Relaxed point defects in In3AsS3 (Cm)

Each is one defect in a periodic cell, named by the atoms that it adds and removes. Nearby atoms may have rearranged, and its site needn't be the most stable one. Unless it was free, the lattice is the bulk crystal's, which may come from another functional.

In in place of one S atom (As8In25S23, charge +1), loosely relaxed in r2SCAN+rVV10:
56
Lattice="1.3546 8.1171 -6.9291 1.3546 -8.1171 -6.9291 -13.6337 0 0.1249" pbc="T T T"
In -8.268 1.437 -12.23
S 1.664 -0.074 -12.115
S -5.606 -2.034 -11.685
S -5.526 2.009 -11.664
In 1.868 -2.064 -10.629
In 1.767 1.923 -10.613
In -4.934 -0.064 -10.311
S -2.495 -4.107 -10.025
S -9.303 -2.037 -9.964
S -2.484 -0.007 -10.005
S -2.528 4.052 -9.976
S -9.427 2.049 -9.725
In -8.864 -4.144 -8.635
In -2.109 -6.15 -8.509
In -2.073 -2.074 -8.541
In -2.107 2.018 -8.474
In -8.94 4.24 -8.464
In -2.159 6.14 -8.515
As 0.547 -2.072 -8.395
In -8.882 -0.103 -8.369
As 0.454 6.079 -8.366
As 0.526 -6.319 -8.31
As 0.519 1.917 -8.344
As -6.307 -4.053 -8.159
As -6.292 -0.022 -8.125
As -6.361 4.034 -8.133
In 1.293 -4.185 -7.095
In 1.32 4.02 -7.057
In -5.486 -6.167 -6.917
In -5.371 -2.046 -6.766
In -12.229 -0.092 -6.811
In -5.431 2.018 -6.761
In -5.499 6.11 -6.832
S -9.926 -4.194 -6.389
S -10.049 4.696 -6.359
S -3.164 -6.131 -6.337
S -3.02 -2.054 -6.326
S -3.086 2.054 -6.278
S -3.16 6.191 -6.323
S -9.906 -0.071 -6.207
S -0.159 -4.178 -5.028
S -0.141 -0.059 -4.97
S -0.172 4.041 -5.012
S -6.968 -2.062 -4.8
S -7.018 2.049 -4.796
In 0.401 -2.144 -3.666
In 0.399 2.027 -3.647
In -6.339 -4.006 -3.378
In -6.544 0.002 -3.408
In -6.318 4.034 -3.437
S -10.718 -2.161 -3.336
S -10.724 2.067 -3.261
S -4.058 -0.001 -3.093
In -10.615 -0.083 -1.787
As -7.982 -0.043 -1.229
In -12.981 -0.206 -0.17

In in place of one S atom (As8In25S23, charge +3), loosely relaxed in r2SCAN+rVV10:
56
Lattice="1.3546 8.1171 -6.9291 1.3546 -8.1171 -6.9291 -13.6337 0 0.1249" pbc="T T T"
S 1.402 0.03 -11.995
S -5.726 -1.9 -11.733
S -5.614 2.148 -11.737
In 1.734 -2.003 -10.597
In 1.803 2.076 -10.591
In -4.979 0.173 -10.353
S -9.339 -1.973 -10.064
S -2.536 -0.053 -10.076
S -9.345 2.085 -10.054
S -2.517 -4.102 -10.04
S -2.521 4.091 -10.027
In -2.147 2.028 -8.587
In -8.843 4.095 -8.637
In -2.127 -6.151 -8.523
In -8.844 -4.137 -8.54
In -2.142 -2.046 -8.526
In -8.877 0.132 -8.488
In -2.202 6.115 -8.472
As 0.475 1.965 -8.391
As 0.542 -6.142 -8.314
As 0.496 -2.035 -8.347
As 0.45 6.161 -8.327
As -6.302 -3.837 -8.174
As -6.311 0.198 -8.164
As -6.308 4.224 -8.175
In 1.211 4.044 -7.082
In -12.229 -4.058 -6.893
In -12.242 -0.017 -6.859
In -5.475 6.324 -6.883
In -5.385 -5.813 -6.774
In -5.408 -1.782 -6.776
In -5.378 2.234 -6.791
S -9.891 -4.321 -6.383
S -3.063 1.825 -6.368
S -9.966 4.088 -6.356
S -3.101 -6.36 -6.329
S -3.109 -2.273 -6.336
S -9.905 0.086 -6.33
S -3.198 5.9 -6.282
In -9.625 6.456 -5.546
S -0.148 -4.051 -5.023
S -0.171 0.009 -5.011
S -0.156 4.066 -4.98
S -7.024 -1.946 -4.834
S -6.996 2.122 -4.842
In 0.333 -2.025 -3.664
In 0.403 2.025 -3.659
In -6.339 -3.934 -3.472
In -6.486 0.07 -3.466
In -6.338 4.047 -3.428
S -10.805 -1.982 -3.066
S -4.005 -0.033 -3.083
S -10.736 2.01 -3.134
In -10.33 0.031 -1.628
As -7.772 0.257 -1.188
In -13.344 -0.024 0.033

In in place of one S atom (As8In25S23, charge -1), loosely relaxed in r2SCAN+rVV10:
56
Lattice="1.3546 8.1171 -6.9291 1.3546 -8.1171 -6.9291 -13.6337 0 0.1249" pbc="T T T"
In -10.726 0.001 -13.432
In -8.123 0.044 -12.176
S -5.466 -2.076 -11.811
S 0.887 -0.002 -11.764
S -5.45 2.084 -11.808
In 1.683 -1.981 -10.493
In -4.996 0.001 -10.472
In 1.676 1.982 -10.492
S -2.465 -4.034 -10.058
S -9.453 -2.018 -9.953
S -2.532 -0.001 -10.005
S -2.463 4.038 -10.049
S -9.461 2.019 -9.949
In -2.044 -6.109 -8.597
In -8.94 -4.167 -8.61
In -8.944 4.16 -8.589
In -2.045 6.112 -8.585
In -2.104 -2.04 -8.514
In -8.947 0 -8.465
In -2.107 2.037 -8.512
As 0.518 -6.217 -8.265
As -6.335 -4.057 -8.283
As -6.343 0.003 -8.262
As -6.336 4.06 -8.28
As 0.519 6.211 -8.259
As 0.498 -2.056 -8.206
As 0.493 2.05 -8.205
In -5.415 -6.147 -7.011
In 1.359 -4.162 -6.952
In -5.418 6.152 -7.006
In -5.458 -2.038 -6.907
In -5.459 2.044 -6.903
In 1.357 4.155 -6.947
In -12.26 -0.002 -6.753
S -3.093 -6.033 -6.433
S -9.902 -4.459 -6.391
S -9.905 4.408 -6.369
S -3.098 6.046 -6.422
S -3.13 -2.008 -6.343
S -9.903 -0.009 -6.267
S -3.131 2.015 -6.34
S -0.139 -4.077 -4.904
S -6.938 -2.026 -4.87
S -0.154 -0.003 -4.894
S -6.937 2.025 -4.864
S -0.142 4.076 -4.9
In 0.482 2.04 -3.551
In -6.277 -4.015 -3.513
In 0.48 -2.043 -3.549
In -6.311 -0.002 -3.498
In -6.279 4.024 -3.518
S -10.687 -2.029 -3.207
S -3.838 -0.003 -3.19
S -10.683 2.023 -3.232
In -10.575 0.004 -1.388
As -7.798 0.001 -1.404

In in place of one S atom (As8In25S23, charge -3), relaxed in r2SCAN+rVV10:
56
Lattice="1.3546 8.1171 -6.9291 1.3546 -8.1171 -6.9291 -13.6337 0 0.1249" pbc="T T T"
S -8.332 -0.008 -13.109
In -10.818 -0.002 -12.96
In -0.523 0.013 -11.966
S -5.599 -2.058 -11.78
S -5.594 2.068 -11.774
In 1.927 -1.842 -11.006
In 1.943 1.828 -11
In -5.155 0.003 -10.44
S -2.544 -4.039 -10.047
S -2.677 0.007 -9.956
S -2.533 4.054 -10.036
S -9.249 -2.049 -9.821
S -9.241 2.049 -9.816
As 0.63 -2.012 -8.586
As 0.632 2.007 -8.588
In -1.96 -2.058 -8.511
In -1.959 2.067 -8.504
In -9.006 -4.071 -8.388
In -8.982 -0.001 -8.379
In -8.999 4.073 -8.383
As 0.602 -6.339 -8.171
As -6.358 -4.071 -8.207
As -6.351 -0.001 -8.163
As -6.351 4.071 -8.203
As 0.621 6.327 -8.171
In 1.261 -4.04 -7.068
In 1.34 0 -7.052
In 1.27 4.028 -7.065
In -5.499 -6.125 -6.91
In -5.382 -2.047 -6.896
In -5.382 2.045 -6.895
In -5.488 6.125 -6.905
S -3.116 -6.027 -6.46
S -3.05 -2.064 -6.353
S -3.105 6.04 -6.448
S -3.05 2.071 -6.346
S -10.031 -4.096 -6.228
S -9.978 -0.004 -6.195
S -10.025 4.092 -6.222
S -0.157 -3.974 -4.986
S -0.123 -0.002 -5.003
S -0.161 3.953 -4.994
S -6.925 -2.037 -4.876
S -6.926 2.036 -4.875
In 0.394 -2.018 -3.582
In 0.392 2.008 -3.575
In -6.351 -4.029 -3.475
In -6.345 -0.001 -3.53
In -6.362 4.038 -3.482
S -3.886 0.002 -3.153
S -10.725 -2.041 -2.998
S -10.728 2.033 -2.997
In -3.27 -2.018 -1.705
In -3.282 2.032 -1.717
In -10.405 -0.004 -1.536
As -7.74 -0.004 -1.354

In in place of one S atom (As8In25S23, charge +2, atomic moments summing to 0.6 μB), loosely relaxed in r2SCAN+rVV10:
56
Lattice="1.3546 8.1171 -6.9291 1.3546 -8.1171 -6.9291 -13.6337 0 0.1249" pbc="T T T"
S 1.586 0.054 -12.086
S -5.648 -1.945 -11.701
S -5.601 2.121 -11.721
In 1.737 -1.959 -10.625
In 1.832 2.071 -10.627
In -4.986 0.137 -10.34
S -2.534 -0.042 -10.064
S -2.515 -4.097 -10.026
S -9.328 2.058 -10.014
S -2.515 4.097 -10.015
S -9.395 -2.01 -9.872
In -2.127 2.031 -8.584
In -8.863 4.113 -8.635
In -2.123 -6.155 -8.53
In -8.88 -4.186 -8.498
In -2.131 -2.042 -8.526
In -2.154 6.132 -8.473
As 0.5 -1.995 -8.362
In -8.884 0.128 -8.419
As 0.49 1.984 -8.421
As 0.521 -6.145 -8.348
As 0.501 6.233 -8.314
As -6.325 -3.865 -8.15
As -6.319 4.213 -8.173
As -6.306 0.188 -8.139
In 1.364 -4.062 -7.052
In 1.222 4.081 -7.115
In -5.504 6.34 -6.911
In -5.425 -5.892 -6.813
In -5.41 -1.811 -6.768
In -12.256 0.015 -6.841
In -5.37 2.237 -6.777
S -3.131 -6.389 -6.35
S -9.957 -4.471 -6.361
S -3.053 1.814 -6.368
S -9.974 4.034 -6.372
S -3.103 -2.283 -6.337
S -9.927 0.091 -6.265
S -3.22 5.909 -6.316
In -9.66 6.414 -5.408
S -0.162 -4.044 -5.032
S -0.166 0.034 -4.992
S -0.181 4.123 -5.022
S -7.015 -1.961 -4.818
S -6.977 2.122 -4.825
In 0.364 -2.027 -3.662
In 0.405 2.097 -3.68
In -6.335 -3.956 -3.463
In -6.518 0.063 -3.429
In -6.337 4.048 -3.399
S -10.721 2.119 -3.267
S -10.773 -2.004 -3.124
S -4.033 -0.037 -3.089
In -10.527 0.117 -1.683
As -7.912 0.23 -1.218
In -13.062 0.049 -0.073

In in place of one S atom (As8In25S23, charge -2, atomic moments summing to 0.6 μB), relaxed in r2SCAN+rVV10:
56
Lattice="1.3546 8.1171 -6.9291 1.3546 -8.1171 -6.9291 -13.6337 0 0.1249" pbc="T T T"
S -8.348 -0.004 -13.118
In -10.819 -0.001 -12.977
In -0.576 0.011 -11.892
S -5.577 -2.068 -11.765
S -5.581 2.073 -11.762
In 1.887 -1.883 -11.049
In 1.902 1.876 -11.042
In -5.168 0.003 -10.426
S -2.519 -4.062 -10.04
S -2.513 4.07 -10.034
S -9.307 -2.044 -9.852
S -2.688 0.007 -9.942
S -9.296 2.046 -9.845
As 0.628 -2.011 -8.604
As 0.629 2.007 -8.6
In -1.96 -2.064 -8.513
In -1.958 2.074 -8.506
In -9.008 -4.061 -8.409
In -9.013 0 -8.401
In -9 4.064 -8.403
As 0.612 -6.301 -8.159
As -6.358 -4.065 -8.207
As -6.381 -0.002 -8.163
As -6.351 4.066 -8.202
As 0.63 6.293 -8.167
In 1.288 -4.008 -7.061
In 1.333 -0.001 -7.061
In 1.295 4.001 -7.06
In -5.495 -6.117 -6.903
In -5.388 -2.039 -6.898
In -5.388 2.036 -6.897
In -5.48 6.116 -6.899
S -3.106 -6.041 -6.433
S -3.054 -2.067 -6.362
S -3.056 2.078 -6.357
S -3.092 6.054 -6.43
S -10.011 -4.09 -6.236
S -9.991 -0.005 -6.21
S -10.006 4.091 -6.231
S -0.174 -3.931 -5.005
S -0.131 -0.003 -5.002
S -0.167 3.914 -5.002
S -6.908 -2.033 -4.861
S -6.91 2.03 -4.861
In 0.415 -2.002 -3.577
In 0.414 1.987 -3.566
In -6.335 -4.025 -3.461
In -6.329 -0.001 -3.513
In -6.341 4.029 -3.466
S -3.867 0.001 -3.142
S -10.715 -2.039 -3.012
S -10.719 2.03 -3.007
In -3.265 -2.013 -1.688
In -3.281 2.022 -1.691
In -10.39 -0.006 -1.539
As -7.727 -0.005 -1.341

As in place of one In atom (As9In23S24, charge -2), loosely relaxed in r2SCAN+rVV10:
56
Lattice="1.3546 8.1171 -6.9291 1.3546 -8.1171 -6.9291 -13.6337 0 0.1249" pbc="T T T"
S -8.708 0.087 -13.071
S 1.035 -0.092 -11.967
S -5.557 -1.989 -11.637
S -5.582 2.031 -11.64
In 1.678 -2.139 -10.632
In -11.529 1.731 -10.352
In -5.058 -4.057 -10.316
S -9.525 -2.362 -10.254
In -5.099 4.088 -10.299
In -5.051 0.026 -10.163
S -9.16 2.659 -10.242
S -2.576 -4.048 -9.98
S -2.544 -0.009 -9.969
S -2.602 4.056 -9.986
As -9.446 0.138 -9.483
In -2.145 -6.086 -8.509
In -8.99 -3.993 -8.501
In -2.122 -2.024 -8.458
In -2.083 2.024 -8.504
In -2.107 6.074 -8.531
As 0.467 -6.134 -8.354
As 0.519 2.028 -8.418
As 0.508 6.032 -8.394
As 0.475 -2.092 -8.338
In -8.883 4.104 -8.334
As -6.666 0.04 -8.156
As -6.385 -3.975 -8.106
As -6.284 4.056 -8.009
S -9.685 0.081 -7.253
In -12.119 -0.009 -7.037
In 1.348 4.007 -6.975
In 1.274 8.05 -6.969
In 1.337 -4.119 -6.938
In -5.48 -6.007 -6.77
In -5.456 -1.834 -6.844
In -5.396 1.861 -6.827
In -5.392 6.1 -6.719
S -3.119 -6.055 -6.315
S -9.957 -3.94 -6.31
S -3.117 -2.102 -6.275
S -3.047 2.108 -6.301
S -3.029 6.209 -6.311
S -9.976 4.02 -6.201
S 0.135 -0.108 -5.007
S -0.265 3.889 -5.029
S -0.111 -4.211 -4.906
S -6.969 -2.006 -4.753
S -6.931 2.026 -4.755
In 0.578 -2.182 -3.646
In 0.481 1.957 -3.631
In -6.455 0.007 -3.366
S -3.963 0 -3.059
S -10.715 1.987 -2.958
S -10.661 -1.923 -2.867
In -10.343 0.062 -1.369
As -7.728 0.02 -1.115

As in place of one In atom (As9In23S24, charge -4), loosely relaxed in r2SCAN+rVV10:
56
Lattice="1.3546 8.1171 -6.9291 1.3546 -8.1171 -6.9291 -13.6337 0 0.1249" pbc="T T T"
S -7.882 -0.008 -12.602
S 1.447 0 -11.978
As -5.831 -0.012 -11.573
In 1.821 -2.018 -10.54
In 1.815 2.021 -10.538
In -5.044 -4.092 -10.273
In -5.042 4.088 -10.287
S -2.731 0.011 -10.064
S -2.553 -4.045 -10.023
S -9.375 -2.115 -10.002
S -9.382 2.111 -10
S -2.552 4.049 -10.018
As -6.038 0.009 -9.068
In -8.609 -0.001 -8.685
In -2.226 -1.896 -8.617
In -2.229 1.91 -8.6
In -2.17 -6.066 -8.53
In -2.166 6.074 -8.531
In -8.857 -4.042 -8.423
As 0.428 -1.969 -8.359
As 0.427 1.976 -8.353
In -8.852 4.038 -8.423
As 0.424 -6.199 -8.291
As 0.428 6.201 -8.291
As -6.285 3.798 -8.056
As -6.292 -3.809 -8.047
In 1.241 -4.065 -7.074
In 1.248 4.071 -7.07
In -12.099 0.003 -6.915
In -5.516 -5.957 -6.808
In -5.461 -1.488 -6.803
In -5.455 1.495 -6.776
In -5.51 5.944 -6.808
S -9.737 0.002 -6.513
S -3.121 -2.177 -6.407
S -3.117 2.204 -6.39
S -3.15 -6.15 -6.332
S -10.073 -4.143 -6.331
S -10.066 4.149 -6.33
S -3.147 6.166 -6.332
S -7.167 -5.634 -4.985
S -7.158 5.629 -4.979
S -0.145 -4.035 -4.922
S 0.09 -0.003 -4.937
S -0.138 4.034 -4.92
S -6.959 -1.992 -4.689
S -6.977 1.996 -4.675
In 0.504 -2.051 -3.518
In 0.502 2.048 -3.517
In -6.513 0 -3.327
S -3.998 0.003 -3.065
S -10.672 -2.024 -2.937
S -10.675 2.019 -2.938
In -10.452 -0.003 -1.261
As -7.772 -0.007 -1.098
In -13.113 0.004 0.048

As in place of one In atom (As9In23S24, charge -6), loosely relaxed in r2SCAN+rVV10:
56
Lattice="1.3546 8.1171 -6.9291 1.3546 -8.1171 -6.9291 -13.6337 0 0.1249" pbc="T T T"
S -8.146 -0.024 -12.756
As -10.369 -0.019 -12.54
S -5.601 2.033 -11.752
S -5.611 -2.062 -11.744
S 0.159 -0.01 -11.652
In 1.929 -1.699 -11.069
In 1.921 1.684 -11.086
In -5.197 -0.011 -10.38
S -2.512 -4.044 -10.048
S -2.716 0.012 -10.042
S -2.496 4.061 -10.017
S -9.283 -2.016 -9.757
S -9.294 1.942 -9.752
In -1.891 -1.979 -8.674
In -1.888 2.003 -8.652
As 0.714 -2.028 -8.579
As 0.717 2.076 -8.581
In -1.931 -6.064 -8.489
In -8.979 -4.084 -8.463
In -8.974 4.018 -8.471
In -1.882 6.085 -8.419
As 0.645 -6.418 -8.264
In -8.944 -0.037 -8.308
As -6.344 -4.094 -8.179
As -6.338 4.043 -8.187
As 0.731 6.501 -8.23
As -6.32 -0.022 -8.056
In 1.313 -4.148 -7.162
In 1.346 4.196 -7.152
In 1.346 0.027 -7.065
In -5.56 -6.278 -6.997
In -5.569 6.229 -6.998
In -5.304 -2.107 -6.86
In -5.306 2.066 -6.854
S -2.94 -2.023 -6.467
S -3.25 -6.023 -6.432
S -2.943 2 -6.447
S -3.266 6.03 -6.397
S -9.994 -4.172 -6.29
S -9.962 4.11 -6.283
S -9.987 -0.036 -6.148
S -0.147 -4.162 -5.097
S -0.132 4.144 -5.095
S -0.025 -0.004 -4.971
S -6.793 -2.048 -4.8
S -6.798 2.014 -4.798
In 0.424 -2.189 -3.629
In 0.419 2.161 -3.636
In -6.291 -4.098 -3.444
In -6.317 4.07 -3.445
In -6.399 -0.019 -3.301
S -10.713 -2.324 -3.189
S -10.729 2.237 -3.159
S -3.941 -0.007 -3.005
In -11.436 -0.048 -1.436
As -8.157 -0.022 -1.389

As in place of one In atom (As9In23S24, charge +1, atomic moments summing to 0.6 μB), loosely relaxed in r2SCAN+rVV10:
56
Lattice="1.3546 8.1171 -6.9291 1.3546 -8.1171 -6.9291 -13.6337 0 0.1249" pbc="T T T"
S -8.88 0.012 -13.454
S 1.173 -0.014 -11.813
S -5.588 -2.036 -11.745
S -5.587 2.003 -11.744
In 1.835 -2.05 -10.482
In 1.828 2.023 -10.476
In -4.964 -0.015 -10.398
S -2.508 -4.085 -10.029
S -9.338 -2.024 -9.985
S -2.498 -0.007 -10.017
S -9.343 2.011 -9.985
S -2.509 4.065 -10.027
In -2.17 -6.126 -8.543
In -8.906 -4.05 -8.495
In -2.118 -2.047 -8.522
In -8.914 -0.004 -8.463
In -2.123 2.031 -8.518
In -8.909 4.041 -8.497
In -2.168 6.105 -8.536
As 0.493 -6.152 -8.306
As 0.494 -2.094 -8.277
As 0.488 2.051 -8.27
As 0.494 6.112 -8.308
As -6.313 -4.067 -8.209
As -6.318 -0.017 -8.201
As -6.317 4.03 -8.21
In -5.444 -6.094 -6.844
In -12.213 -4.11 -6.774
In -5.423 -2.039 -6.843
In -12.249 -0.023 -6.837
In -5.427 2.004 -6.84
In -12.212 4.066 -6.776
In -5.444 6.053 -6.844
S -3.096 -6.11 -6.332
S -9.874 -4.141 -6.292
S -3.083 -2.038 -6.323
S -9.92 0.016 -6.278
S -3.087 2.063 -6.32
S -9.874 4.167 -6.295
S -3.099 6.131 -6.328
S -0.142 -4.087 -4.915
S -0.153 -0.014 -4.935
S -0.139 4.053 -4.913
S -6.961 -2.052 -4.835
S -6.964 2.022 -4.833
In 0.49 -2.033 -3.622
In 0.495 2.002 -3.621
In -6.34 -4.068 -3.491
In -6.407 -0.014 -3.49
In -6.338 4.04 -3.49
S -10.687 -2.065 -3.117
S -3.924 -0.013 -3.127
S -10.683 2.054 -3.115
In -10.284 -0.007 -1.703
As -7.714 -0.019 -1.249
As -0.126 -0.016 -0.085

As in place of one In atom (As9In23S24, charge -1, atomic moments summing to 0.5 μB), loosely relaxed in r2SCAN+rVV10:
56
Lattice="1.3546 8.1171 -6.9291 1.3546 -8.1171 -6.9291 -13.6337 0 0.1249" pbc="T T T"
S -8.572 0.054 -13.114
S 1.263 -0.009 -11.815
S -5.55 -2.021 -11.72
S -5.573 2.054 -11.716
In 1.802 -2.12 -10.531
In 1.889 2.075 -10.514
In -5.082 0.019 -10.287
S -9.41 -2.423 -10.089
S -9.332 2.43 -10.078
S -2.581 -4.062 -10.011
S -2.581 0.01 -10.031
S -2.558 4.071 -10.024
As -9.422 -0.026 -9.092
In -2.116 -6.096 -8.538
In -2.183 -2.015 -8.524
In -2.129 2.028 -8.536
In -2.084 6.092 -8.55
In -8.967 -4.17 -8.409
In -8.909 4.147 -8.374
As 0.492 -6.146 -8.316
As 0.43 -2.083 -8.337
As -6.716 0.047 -8.287
As 0.487 2.008 -8.34
As 0.526 6.059 -8.312
As -6.364 -4.059 -8.151
As -6.303 4.077 -8.118
In -12.192 -0.052 -6.957
In 1.323 -4.094 -6.95
In -5.579 -1.878 -6.938
S -9.749 -0.041 -6.887
In -5.478 1.9 -6.906
In -5.394 -6.037 -6.786
In -12.271 4.006 -6.809
In -5.353 6.082 -6.779
In -12.245 8.076 -6.795
S -3.226 -1.967 -6.362
S -3.129 2.086 -6.352
S -3.04 -6.047 -6.319
S -2.999 6.178 -6.326
S -9.987 -4.018 -6.242
S -9.95 4.062 -6.21
S 0.014 -0.042 -4.975
S -0.221 3.963 -4.966
S -0.205 -4.026 -4.939
S -6.993 -2 -4.801
S -6.96 2.009 -4.814
In 0.538 -2.057 -3.587
In 0.491 1.996 -3.596
In -6.416 4.038 -3.454
In -6.401 -4.018 -3.446
In -6.399 0.005 -3.434
S -3.911 0.002 -3.103
S -10.655 -1.951 -2.975
S -10.693 1.931 -2.999
In -10.255 -0.001 -1.433
As -7.647 0.013 -1.173

As in place of one In atom (As9In23S24, charge -3, atomic moments summing to 0.5 μB), loosely relaxed in r2SCAN+rVV10:
56
Lattice="1.3546 8.1171 -6.9291 1.3546 -8.1171 -6.9291 -13.6337 0 0.1249" pbc="T T T"
S -7.775 -0.002 -12.559
S 1.487 -0.002 -11.97
As -5.818 -0.006 -11.46
In 1.84 -2.008 -10.522
In 1.838 2.008 -10.522
S -2.707 0.001 -10.081
S -2.509 -4.077 -10.001
S -2.514 4.073 -9.996
S -9.363 -2.05 -9.909
S -9.366 2.05 -9.908
In -2.206 -1.893 -8.626
As -6.185 0.01 -8.625
In -2.209 1.892 -8.619
In -2.143 -6.08 -8.477
In -8.898 -4.081 -8.458
In -8.9 4.083 -8.456
In -2.145 6.08 -8.478
In -8.771 0.002 -8.434
As 0.447 -6.181 -8.261
As 0.427 -1.992 -8.349
As 0.426 1.995 -8.347
As 0.446 6.182 -8.262
As -6.302 -4.038 -8.217
As -6.303 4.04 -8.224
In 1.281 -4.056 -7.046
In -5.475 -1.871 -6.965
In -5.475 1.886 -6.955
In 1.281 4.06 -7.044
In -12.238 0.002 -6.856
In -5.507 -6.069 -6.811
In -5.505 6.068 -6.813
S -3.127 -2.09 -6.399
S -3.125 2.101 -6.392
S -3.148 -6.125 -6.295
S -10.026 -4.124 -6.321
S -9.91 0.004 -6.3
S -10.025 4.137 -6.318
S -3.147 6.129 -6.293
S -7.129 -5.629 -4.985
S -7.122 5.628 -4.98
S -0.124 -4.059 -4.919
S -6.925 -1.943 -4.855
S -0.069 -0.001 -4.906
S -0.125 4.058 -4.919
S -6.93 1.944 -4.846
In -6.313 -3.944 -3.483
In 0.461 -2.047 -3.525
In 0.459 2.048 -3.526
In -6.309 3.941 -3.474
In -6.417 -0.001 -3.421
S -10.712 -2.019 -2.994
S -3.938 0 -3.041
S -10.714 2.019 -2.995
In -10.488 0.001 -1.268
As -7.783 -0.001 -1.235
In -13.114 0.002 0.022

As in place of one In atom (As9In23S24, charge -5, atomic moments summing to 0.6 μB), relaxed in r2SCAN+rVV10:
56
Lattice="1.3546 8.1171 -6.9291 1.3546 -8.1171 -6.9291 -13.6337 0 0.1249" pbc="T T T"
S -8.295 -0.029 -12.945
As -10.52 -0.026 -12.558
S -5.575 -2.04 -11.744
S -5.568 2.03 -11.746
S 0.128 -0.014 -11.617
In 1.876 -1.721 -11.025
In 1.872 1.691 -11.036
In -5.121 -0.004 -10.357
S -2.489 -4.057 -10.025
S -2.669 0.011 -9.998
S -2.464 4.084 -9.991
S -9.289 -2.048 -9.815
S -9.294 1.978 -9.818
In -1.891 -2.001 -8.622
In -1.888 2.016 -8.601
As 0.717 2.074 -8.551
In -1.912 -6.081 -8.475
In -8.959 -4.082 -8.456
As 0.715 -2.053 -8.549
In -8.955 4.018 -8.467
In -8.953 -0.033 -8.385
In -1.879 6.126 -8.434
As 0.67 -6.437 -8.25
As -6.332 -4.089 -8.189
As -6.326 4.051 -8.193
As 0.734 6.476 -8.225
As -6.335 -0.018 -8.083
In 1.358 -4.171 -7.152
In 1.367 0.012 -7.063
In 1.378 4.185 -7.138
In -5.531 -6.252 -6.989
In -5.534 6.218 -6.989
In -5.322 -2.088 -6.863
In -5.324 2.055 -6.859
S -3.219 -6.026 -6.42
S -2.965 -2.023 -6.433
S -2.968 2.015 -6.415
S -3.222 6.038 -6.402
S -9.956 -4.149 -6.272
S -9.933 4.098 -6.272
S -9.953 -0.027 -6.2
S -0.143 -4.177 -5.12
S -0.138 4.143 -5.116
S -0.056 -0.011 -5.001
S -6.798 -2.046 -4.794
S -6.807 2.019 -4.797
In 0.309 -2.196 -3.663
In 0.318 2.157 -3.665
In -6.265 -4.089 -3.439
In -6.296 4.073 -3.447
In -6.386 -0.012 -3.313
S -10.79 -2.198 -3.096
S -10.799 2.12 -3.072
S -3.917 0.002 -3.023
In -11.312 -0.051 -1.554
As -8.105 -0.018 -1.37

As in place of one S atom (As9In24S23, charge +1), relaxed in r2SCAN+rVV10:
56
Lattice="1.3546 8.1171 -6.9291 1.3546 -8.1171 -6.9291 -13.6337 0 0.1249" pbc="T T T"
S -5.599 -1.973 -11.75
S 1.193 0.001 -11.808
S -5.498 2.034 -11.71
In 1.775 -2.041 -10.498
In -4.907 0.004 -10.379
In 1.817 1.989 -10.433
S -2.583 -4.015 -10.095
S -2.456 0.019 -9.952
S -2.455 4.061 -9.968
S -9.387 -2.042 -9.939
S -9.363 2.045 -9.813
In -8.885 -4.193 -8.715
In -2.126 -2.058 -8.505
In -2.127 6.156 -8.527
As 0.326 -6.179 -8.415
In -8.873 -0.033 -8.408
In -2.079 2.052 -8.431
In -8.888 4.154 -8.438
As 0.5 -2.051 -8.255
As 0.484 6.108 -8.254
As -6.352 -4.077 -8.196
As -6.279 -0.009 -8.188
As 0.546 2.009 -8.192
As -6.297 4.042 -8.191
In 1.173 -4.207 -7.02
In 1.352 -8.061 -6.934
In -5.447 -6.144 -6.884
In -5.434 6.086 -6.851
In -5.438 -2.044 -6.827
In -5.422 2.022 -6.81
In -12.222 4.086 -6.784
In -12.215 -0.047 -6.744
S -10.032 -4.911 -6.523
S -3.102 -6.07 -6.415
S -3.101 -2.123 -6.311
S -3.091 2.062 -6.253
S -9.915 4.582 -6.287
S -3.1 6.187 -6.329
As -9.858 -7.222 -6.216
S -9.882 -0.298 -6.237
S -0.095 -4.102 -4.857
S -0.175 -0.043 -4.929
S -0.162 4.073 -4.934
S -6.974 -2.092 -4.829
S -7.006 2.035 -4.846
In 0.408 2.021 -3.626
In 0.454 -2.026 -3.542
In -6.42 -0.02 -3.519
In -6.41 4.077 -3.507
In -6.266 -4.052 -3.443
S -10.714 2.015 -3.34
S -3.949 -0.022 -3.196
S -10.706 -1.984 -3.075
In -10.322 0.105 -1.665
In -3.612 2.029 -1.731
As -7.729 -0.034 -1.308

As in place of one S atom (As9In24S23, charge -1), relaxed in r2SCAN+rVV10:
56
Lattice="1.3546 8.1171 -6.9291 1.3546 -8.1171 -6.9291 -13.6337 0 0.1249" pbc="T T T"
In -10.907 -0.002 -13.714
S -8.561 0.005 -13.228
S -5.676 -2.059 -11.785
S 1.26 -0.003 -11.78
S -5.671 2.059 -11.789
In -4.868 0 -10.498
As -2.293 -0.001 -10.482
In 1.816 -2.031 -10.407
In 1.813 2.029 -10.407
S -2.54 -4.117 -10.071
S -2.544 4.112 -10.061
S -9.342 -2.028 -9.972
S -9.345 2.027 -9.971
In -2.181 -1.911 -8.695
In -2.183 1.912 -8.692
In -2.158 -6.065 -8.522
In -8.93 -4.059 -8.484
In -8.89 0 -8.473
In -8.934 4.061 -8.483
In -2.16 6.068 -8.515
As -6.29 0.003 -8.301
As 0.452 -6.086 -8.239
As -6.335 -4.044 -8.25
As 0.443 -2.052 -8.231
As 0.441 2.049 -8.232
As -6.338 4.05 -8.249
As 0.449 6.081 -8.237
In -5.497 -6.061 -6.859
In -5.412 -1.999 -6.905
In -5.413 2.009 -6.905
In -5.503 6.07 -6.858
In -12.252 -4.054 -6.775
In -12.261 0 -6.818
In -12.253 4.051 -6.775
S -3.069 -2.136 -6.443
S -3.07 2.131 -6.439
S -3.152 -6.129 -6.333
S -9.907 -4.083 -6.286
S -9.914 0.004 -6.296
S -9.908 4.096 -6.285
S -3.158 6.131 -6.327
S -0.123 -4.075 -4.862
S -6.931 -2.007 -4.873
S -0.132 -0.002 -4.885
S -6.934 2.008 -4.875
S -0.125 4.074 -4.863
In -6.35 -4.049 -3.532
In 0.416 -2.028 -3.526
In -6.345 0.002 -3.5
In 0.418 2.027 -3.528
In -6.347 4.049 -3.533
S -10.74 -2.032 -3.051
S -3.89 -0.002 -3.081
S -10.739 2.033 -3.052
In -10.297 0.001 -1.569
As -7.704 0.003 -1.299
